Relaxed surfaces of BiInSn2O8 (Immm)

Miller indices refer to the conventional cell with roughly a = 6.5 Å, b = 6.8 Å, c = 6.8 Å. A slab's termination, or an adsorbate's site, needn't be the most stable one. Unless it was free, the lattice is the bulk crystal's, which may come from another functional.

A (010) slab with H added as an adsorbate (3 Bi, 1 H, 3 In, 24 O and 6 Sn atoms, net moment 1 μB), relaxed in r2SCAN with the first 12 atoms held:
37
Lattice="6.5205 0 0 0 6.8515 0 0 0 24.0112" pbc="T T F"
O 4.955 0 5.98
O 1.556 6.848 5.98
O 3.255 2.178 7.121
O 3.256 4.682 7.137
In 3.255 0.004 7.194
Bi 6.516 0.004 7.232
O 6.516 2.206 7.198
O 6.516 4.653 7.213
Sn 1.658 3.429 7.4
Sn 4.853 3.429 7.4
O 1.6 0.011 8.704
O 4.911 0.01 8.704
O 1.67 3.333 9.402
O 4.822 3.352 9.403
O 3.23 5.501 10.631
O 0.037 5.472 10.682
Sn 1.583 6.804 10.738
Sn 4.947 6.753 10.743
O 6.505 1.263 10.827
In 0 3.365 10.757
Bi 3.235 3.39 10.788
O 3.276 1.272 10.866
O 4.85 3.722 12.054
O 1.659 3.443 12.188
O 4.872 6.505 12.785
O 1.667 6.713 12.809
O 6.226 1.974 13.697
O 3.419 2.289 13.951
Sn 4.963 3.507 14.024
In 3.297 0.137 14.139
Sn 1.504 2.792 14.15
Bi 6.487 6.741 14.299
O 0.223 4.292 14.702
O 3.633 4.724 14.966
O 1.601 1.041 15.271
O 4.826 0.091 15.596
H 4.109 5.285 15.629

A (010) slab with H added as an adsorbate (3 Bi, 1 H, 3 In, 24 O and 6 Sn atoms, net moment 1 μB), relaxed in r2SCAN with the first 12 atoms held:
37
Lattice="6.5205 0 0 0 6.8515 0 0 0 24.0112" pbc="T T F"
O 4.955 0 5.98
O 1.556 6.848 5.98
O 3.255 2.178 7.121
O 3.256 4.682 7.137
In 3.255 0.004 7.194
Bi 6.516 0.004 7.232
O 6.516 2.206 7.198
O 6.516 4.653 7.213
Sn 1.658 3.429 7.4
Sn 4.853 3.429 7.4
O 1.6 0.011 8.704
O 4.911 0.01 8.704
O 1.661 3.323 9.402
O 4.857 3.35 9.402
O 3.222 5.495 10.633
O 0.037 5.469 10.69
Sn 4.931 6.739 10.745
Sn 1.581 6.805 10.743
O 3.277 1.261 10.821
In 0.022 3.361 10.809
Bi 3.258 3.378 10.75
O 6.487 1.256 10.902
O 4.845 3.724 12.047
O 1.729 3.394 12.171
O 4.844 6.5 12.8
O 1.638 6.735 12.821
O 3.656 2.041 13.9
O 6.424 2.396 13.855
Sn 4.813 3.632 14.037
Bi 6.426 0.228 14.205
Sn 1.846 2.866 14.172
In 3.222 6.763 14.271
O 3.005 4.509 14.608
O 6.079 4.618 15.203
O 1.667 1.117 15.28
O 4.839 6.837 15.615
H 5.555 5.302 15.719

A (010) slab with H added as an adsorbate (3 Bi, 1 H, 3 In, 24 O and 6 Sn atoms), relaxed in r2SCAN with the first 12 atoms held:
37
Lattice="6.5205 0 0 0 6.8515 0 0 0 24.0112" pbc="T T F"
O 4.955 0 5.98
O 1.556 6.848 5.98
O 3.255 2.178 7.121
O 3.256 4.682 7.137
In 3.255 0.004 7.194
Bi 6.516 0.004 7.232
O 6.516 2.206 7.198
O 6.516 4.653 7.213
Sn 1.658 3.429 7.4
Sn 4.853 3.429 7.4
O 1.6 0.011 8.704
O 4.911 0.01 8.704
O 1.645 3.412 9.399
O 4.872 3.416 9.401
Sn 4.929 6.843 10.737
O 3.244 1.286 10.838
Bi 3.258 3.422 10.762
In 6.517 3.421 10.774
O 0.004 5.531 10.82
O 3.243 5.557 10.803
Sn 1.576 6.849 10.75
O 6.518 1.312 10.851
O 1.654 3.437 12.159
O 4.861 3.444 12.181
O 4.878 6.805 12.812
O 1.611 6.832 12.925
Sn 1.673 3.381 14.129
Sn 4.866 3.411 14.163
Bi 6.466 6.825 14.225
In 3.302 6.82 14.306
O 3.27 2.13 14.429
O 0.016 2.153 14.375
O 0.035 4.638 14.461
O 3.243 4.656 14.513
O 4.982 6.814 15.581
O 1.602 0.086 15.68
H 1.512 6.301 16.399

A (010) slab (3 Bi, 3 In, 24 O and 6 Sn atoms), relaxed in r2SCAN with the first 12 atoms held:
36
Lattice="6.5205 0 0 0 6.8515 0 0 0 24.0112" pbc="T T F"
O 4.955 0 5.98
O 1.556 6.848 5.98
O 3.255 2.178 7.121
O 3.256 4.682 7.137
In 3.255 0.004 7.194
Bi 6.516 0.004 7.232
O 6.516 2.206 7.198
O 6.516 4.653 7.213
Sn 1.658 3.429 7.4
Sn 4.853 3.429 7.4
O 1.6 0.011 8.704
O 4.911 0.01 8.704
O 1.674 3.421 9.397
O 4.837 3.421 9.397
O 3.256 5.538 10.749
O 6.516 5.521 10.747
Sn 1.57 0 10.756
Sn 4.941 0 10.756
O 3.255 1.315 10.765
O 6.516 1.332 10.765
Bi 3.256 3.426 10.756
In 6.516 3.426 10.754
O 1.674 3.435 12.113
O 4.838 3.435 12.113
O 1.6 6.837 12.809
O 4.911 6.838 12.809
Sn 1.658 3.424 14.11
Sn 4.853 3.423 14.11
O 6.516 2.198 14.29
O 6.516 4.646 14.323
In 3.255 6.847 14.323
Bi 6.515 6.848 14.277
O 3.255 2.17 14.366
O 3.256 4.674 14.394
O 1.554 0.005 15.532
O 4.956 0.007 15.533
